Relaxed structures: Pnnm FeSe2(101) on P-3m1 SrZn2As2(10-11)

3 cells of FeSe2(101) on 3 of SrZn2As2(10-11), with [11-1] along [2-1-1-3]; the film is strained by +2.5% and −2.9% in the plane and +0.1% along its normal. The learned potential PET-MAD placed the film on the substrate, for up to three pairs of terminations. DFT then relaxed up to 6 Å on each side of the interface, with the rest of the substrate held and the rest of the film rigid, and the same atoms of each slab alone.

The interface (42 As, 48 Fe, 96 Se, 21 Sr and 42 Zn atoms), relaxed in r2SCAN+rVV10:
249
Lattice="2.1011 8.1093 0 -12.6067 0 0 0 0 57.6" pbc="T T F"
Zn -8.408 2.88 6.74
Zn -4.205 2.88 6.74
Zn -0.003 2.88 6.74
As -10.51 4.111 6.894
As -6.308 4.111 6.894
As -2.105 4.111 6.894
Sr -8.413 6.382 7.078
Sr -4.211 6.382 7.078
Sr -0.009 6.382 7.078
As -8.413 0.538 7.276
As -4.211 0.538 7.276
As -0.008 0.538 7.276
Zn -10.511 1.651 8.198
Zn -6.309 1.651 8.198
Zn -2.107 1.651 8.198
Zn -10.504 4.517 9.414
Zn -6.302 4.517 9.414
Zn -2.1 4.517 9.414
As -8.407 5.735 10.151
As -4.205 5.735 10.151
As -0.003 5.735 10.151
Sr -10.511 8.035 10.383
Sr -6.309 8.035 10.383
Sr -2.107 8.035 10.383
As -10.509 2.232 10.618
As -6.307 2.232 10.618
As -2.104 2.232 10.618
Zn -8.405 3.435 11.333
Zn -4.202 3.435 11.333
Zn 0 3.435 11.333
Zn -8.405 6.194 12.663
Zn -4.202 6.194 12.663
Zn 0 6.194 12.663
As -10.506 7.382 13.424
As -6.303 7.382 13.424
As -2.101 7.382 13.424
Sr -10.506 1.577 13.624
Sr -6.303 1.577 13.624
Sr -2.101 1.577 13.624
As -8.405 3.88 13.824
As -4.202 3.88 13.824
As 0 3.88 13.824
Zn -10.506 5.069 14.585
Zn -6.303 5.069 14.585
Zn -2.101 5.069 14.585
Zn -10.506 7.827 15.915
Zn -6.303 7.827 15.915
Zn -2.101 7.827 15.915
As -10.506 0.906 16.676
As -6.303 0.906 16.676
As -2.101 0.906 16.676
Sr -8.405 3.21 16.876
Sr -4.202 3.21 16.876
Sr 0 3.21 16.876
As -10.506 5.514 17.077
As -6.303 5.514 17.077
As -2.101 5.514 17.077
Zn -8.405 6.702 17.837
Zn -4.202 6.702 17.837
Zn 0 6.702 17.837
Zn -10.506 1.351 19.167
Zn -6.303 1.351 19.167
Zn -2.101 1.351 19.167
As -8.405 2.539 19.928
As -4.202 2.539 19.928
As 0 2.539 19.928
Sr -10.506 4.843 20.128
Sr -6.303 4.843 20.128
Sr -2.101 4.843 20.128
As -8.405 7.147 20.329
As -4.202 7.147 20.329
As 0 7.147 20.329
Zn -8.405 0.226 21.09
Zn -4.202 0.226 21.09
Zn 0 0.226 21.09
Zn -8.405 2.984 22.419
Zn -4.202 2.984 22.419
Zn 0 2.984 22.419
As -2.116 4.195 23.132
As -10.515 4.174 23.189
As -6.313 4.16 23.166
Sr -8.412 6.508 23.363
Sr -4.216 6.496 23.376
Sr -0.003 6.487 23.419
As -8.396 0.703 23.614
As -4.218 0.661 23.589
As 0.023 0.677 23.605
Zn -2.105 1.837 24.223
Zn -10.493 1.891 24.394
Zn -6.282 1.88 24.391
Zn -2.156 4.749 25.576
Zn -6.33 4.778 25.591
Zn -10.515 4.764 25.66
As -4.271 5.87 26.448
As -8.418 5.968 26.395
As -0.079 5.836 26.541
As -2.121 2.267 26.647
Sr -8.408 0.077 26.71
Sr -4.248 0.02 26.773
Sr -0.014 0.054 26.835
As -6.26 2.358 26.936
As -10.469 2.377 26.956
Zn -0.037 3.484 27.053
Zn -4.128 3.554 27.231
Zn -8.341 3.66 27.229
Se -8.067 1.069 29.642
Se -0.582 1.728 29.64
Se -3.366 7.17 29.636
Se -3.167 3.85 29.66
Se -8.295 4.418 29.688
Se -10.844 6.54 29.666
Fe -5.88 1.268 30.314
Fe -9.649 2.647 30.308
Fe -0.966 3.979 30.322
Fe -4.73 5.381 30.335
Fe -8.681 6.662 30.349
Fe 0.176 8.076 30.362
Se -11.106 0.913 30.793
Se -3.652 1.566 30.752
Se -6.197 3.619 30.791
Se -11.352 4.241 30.765
Se -1.285 6.333 30.793
Se -6.451 6.96 30.787
Se -1.308 0.275 32.493
Se -6.45 0.911 32.478
Se -9.021 2.962 32.469
Se -1.553 3.614 32.478
Se -4.114 5.679 32.483
Se -9.259 6.318 32.494
Fe -11.706 0.487 33.082
Fe -2.948 1.846 33.067
Fe -6.807 3.192 33.074
Fe -10.656 4.549 33.066
Fe -1.902 5.894 33.071
Fe -5.748 7.249 33.077
Se -4.372 0.101 33.673
Se -9.502 0.753 33.681
Se 0.531 2.803 33.674
Se -4.601 3.455 33.68
Se -7.173 5.503 33.68
Se 0.302 6.157 33.683
Se -12.321 0.131 35.321
Se -2.303 2.18 35.315
Se -7.418 2.834 35.321
Se -10.007 4.883 35.315
Se -2.516 5.537 35.321
Se -5.105 7.587 35.315
Fe -8.849 1.084 35.926
Fe -0.094 2.435 35.928
Fe -3.947 3.788 35.926
Fe -7.798 5.138 35.928
Fe 0.956 6.491 35.926
Fe -2.895 7.841 35.928
Se -5.374 2.035 36.534
Se -10.493 2.693 36.537
Se -0.471 4.738 36.534
Se -5.59 5.396 36.537
Se -8.175 7.441 36.534
Se -0.688 8.099 36.537
Se -8.212 1.419 38.179
Se -0.72 2.073 38.184
Se -3.309 4.122 38.179
Se -8.424 4.776 38.184
Se 1.593 6.825 38.179
Se -3.522 7.479 38.184
Fe -2.152 0.323 38.79
Fe -6.003 1.674 38.791
Fe -9.856 3.026 38.79
Fe -1.1 4.377 38.791
Fe -4.953 5.73 38.79
Fe -8.804 7.08 38.791
Se -11.283 1.274 39.398
Se -3.795 1.932 39.4
Se -6.38 3.977 39.398
Se 1.107 4.635 39.4
Se -1.478 6.68 39.398
Se -6.597 7.338 39.4
Se -1.514 0.658 41.042
Se -6.629 1.312 41.047
Se -9.218 3.361 41.042
Se -1.727 4.015 41.047
Se -4.316 6.064 41.042
Se -9.431 6.718 41.047
Fe -11.912 0.913 41.654
Fe -3.158 2.265 41.653
Fe -7.009 3.616 41.654
Fe -10.862 4.968 41.653
Fe -2.107 6.319 41.654
Fe -5.959 7.671 41.653
Se -4.585 0.513 42.261
Se -9.704 1.17 42.263
Se 0.318 3.216 42.261
Se -4.802 3.873 42.263
Se -7.386 5.919 42.261
Se 0.101 6.577 42.263
Se 0.068 0.551 43.91
Se -2.52 2.6 43.905
Se -7.636 3.254 43.91
Se -10.225 5.303 43.905
Se -2.733 5.957 43.91
Se -5.322 8.006 43.905
Fe -5.214 0.152 44.517
Fe -9.067 1.504 44.516
Fe -0.311 2.855 44.517
Fe -4.164 4.207 44.516
Fe -8.015 5.558 44.517
Fe 0.738 6.91 44.516
Se -3.006 0.409 45.127
Se -5.591 2.455 45.124
Se -10.71 3.112 45.127
Se -0.689 5.158 45.124
Se -5.808 5.816 45.127
Se -8.393 7.861 45.124
Se -8.409 1.833 46.761
Se -0.935 2.482 46.766
Se -3.507 4.536 46.761
Se -8.639 5.185 46.766
Se 1.396 7.239 46.761
Se -3.737 7.888 46.766
Fe -2.351 0.731 47.377
Fe -6.202 2.085 47.376
Fe -10.055 3.434 47.377
Fe -1.3 4.788 47.376
Fe -5.153 6.138 47.377
Fe -9.004 7.492 47.376
Se -11.46 1.67 47.938
Se -3.99 2.316 47.941
Se -6.558 4.373 47.938
Se 0.912 5.019 47.941
Se -1.655 7.076 47.938
Se -6.792 7.722 47.941
Se -1.635 0.968 49.682
Se -6.779 1.608 49.68
Se -9.339 3.671 49.682
Se -1.877 4.311 49.68
Se -4.437 6.374 49.682
Se -9.581 7.014 49.68
Fe -12 1.287 50.068
Fe -3.367 2.562 50.07
Fe -7.098 3.99 50.068
Fe -11.071 5.265 50.07
Fe -2.195 6.693 50.068
Fe -6.169 7.968 50.07
Se -4.716 0.819 50.794
Se -9.842 1.461 50.804
Se 0.187 3.522 50.794
Se -4.939 4.164 50.804
Se -7.517 6.225 50.794
Se -0.037 6.867 50.804

The strained slab of Pnnm FeSe2(101) alone (48 Fe and 96 Se atoms), relaxed in r2SCAN+rVV10:
144
Lattice="2.1011 8.1093 0 -12.6067 0 0 0 0 34.56" pbc="T T F"
Se -8.099 1.149 6.702
Se -0.635 1.782 6.72
Se -3.196 3.852 6.702
Se -8.34 4.486 6.72
Se -10.9 6.556 6.702
Se -3.437 7.189 6.72
Fe -1.956 -0.001 7.423
Fe -5.923 1.281 7.424
Fe -9.66 2.703 7.423
Fe -1.02 3.984 7.424
Fe -4.757 5.406 7.423
Fe -8.725 6.687 7.424
Se -11.146 0.96 7.822
Se -3.687 1.601 7.82
Se -6.243 3.663 7.822
Se -11.391 4.304 7.82
Se -1.341 6.366 7.822
Se -6.488 7.007 7.82
Se -1.34 0.293 9.549
Se -9.044 2.996 9.549
Se -4.142 5.699 9.549
Se -6.489 0.934 9.555
Se -1.587 3.637 9.555
Se -9.291 6.34 9.555
Fe -11.736 0.505 10.132
Fe -2.976 1.863 10.132
Fe -6.834 3.208 10.132
Fe -10.68 4.566 10.132
Fe -1.931 5.912 10.132
Fe -5.778 7.269 10.132
Se -4.398 0.118 10.733
Se -9.533 0.77 10.738
Se 0.505 2.821 10.733
Se -4.63 3.473 10.738
Se -7.199 5.524 10.733
Se 0.273 6.176 10.738
Se -12.346 0.146 12.38
Se -2.329 2.195 12.374
Se -7.444 2.849 12.38
Se -10.033 4.899 12.374
Se -2.541 5.552 12.38
Se -5.13 7.602 12.374
Fe -8.875 1.1 12.985
Fe -0.119 2.45 12.987
Fe -3.972 3.803 12.985
Fe -7.824 5.153 12.987
Fe 0.93 6.506 12.985
Fe -2.921 7.856 12.987
Se -2.815 0.005 13.596
Se -5.399 2.05 13.593
Se -10.519 2.708 13.596
Se -0.497 4.753 13.593
Se -5.616 5.411 13.596
Se -8.201 7.456 13.593
Se -8.238 1.434 15.238
Se -0.746 2.088 15.243
Se -3.335 4.137 15.238
Se -8.45 4.791 15.243
Se 1.568 6.84 15.238
Se -3.547 7.494 15.243
Fe -2.177 0.339 15.848
Fe -6.028 1.689 15.85
Fe -9.881 3.042 15.848
Fe -1.126 4.392 15.85
Fe -4.979 5.745 15.848
Fe -8.83 7.095 15.85
Se -11.308 1.289 16.456
Se -3.821 1.947 16.459
Se -6.406 3.992 16.456
Se 1.082 4.65 16.459
Se -1.503 6.695 16.456
Se -6.622 7.353 16.459
Se -1.54 0.673 18.101
Se -6.655 1.327 18.106
Se -9.244 3.376 18.101
Se -1.752 4.03 18.106
Se -4.341 6.079 18.101
Se -9.456 6.733 18.106
Fe -11.937 0.928 18.713
Fe -3.183 2.28 18.712
Fe -7.035 3.631 18.713
Fe -10.888 4.984 18.712
Fe -2.132 6.334 18.713
Fe -5.985 7.687 18.712
Se -4.611 0.528 19.32
Se -9.73 1.185 19.322
Se 0.292 3.231 19.32
Se -4.827 3.889 19.322
Se -7.412 5.934 19.32
Se 0.075 6.592 19.322
Se 0.043 0.566 20.969
Se -2.546 2.615 20.964
Se -7.661 3.269 20.969
Se -10.25 5.318 20.964
Se -2.759 5.972 20.969
Se -5.348 8.021 20.964
Fe -5.24 0.167 21.576
Fe -9.092 1.519 21.575
Fe -0.337 2.87 21.576
Fe -4.19 4.222 21.575
Fe -8.041 5.573 21.576
Fe 0.713 6.926 21.575
Se -3.032 0.424 22.185
Se -5.617 2.47 22.183
Se -10.736 3.127 22.185
Se -0.714 5.173 22.183
Se -5.833 5.831 22.185
Se -8.418 7.876 22.183
Se -8.435 1.848 23.82
Se -0.961 2.497 23.825
Se -3.532 4.551 23.82
Se -8.665 5.2 23.825
Se 1.37 7.254 23.82
Se -3.762 7.903 23.825
Fe -2.377 0.747 24.436
Fe -6.228 2.1 24.435
Fe -10.081 3.45 24.436
Fe -1.325 4.804 24.435
Fe -5.178 6.153 24.436
Fe -9.029 7.507 24.435
Se -11.486 1.685 24.997
Se -4.016 2.331 25
Se -6.583 4.388 24.997
Se 0.887 5.034 25
Se -1.681 7.091 24.997
Se -6.817 7.737 25
Se -1.661 0.983 26.741
Se -6.805 1.623 26.739
Se -9.365 3.686 26.741
Se -1.902 4.326 26.739
Se -4.462 6.389 26.741
Se -9.607 7.029 26.739
Fe -12.026 1.302 27.127
Fe -3.393 2.577 27.129
Fe -7.123 4.005 27.127
Fe -11.097 5.28 27.129
Fe -2.22 6.708 27.127
Fe -6.194 7.983 27.129
Se -4.741 0.834 27.853
Se -9.868 1.476 27.863
Se 0.161 3.537 27.853
Se -4.965 4.179 27.863
Se -7.543 6.24 27.853
Se -0.062 6.882 27.863
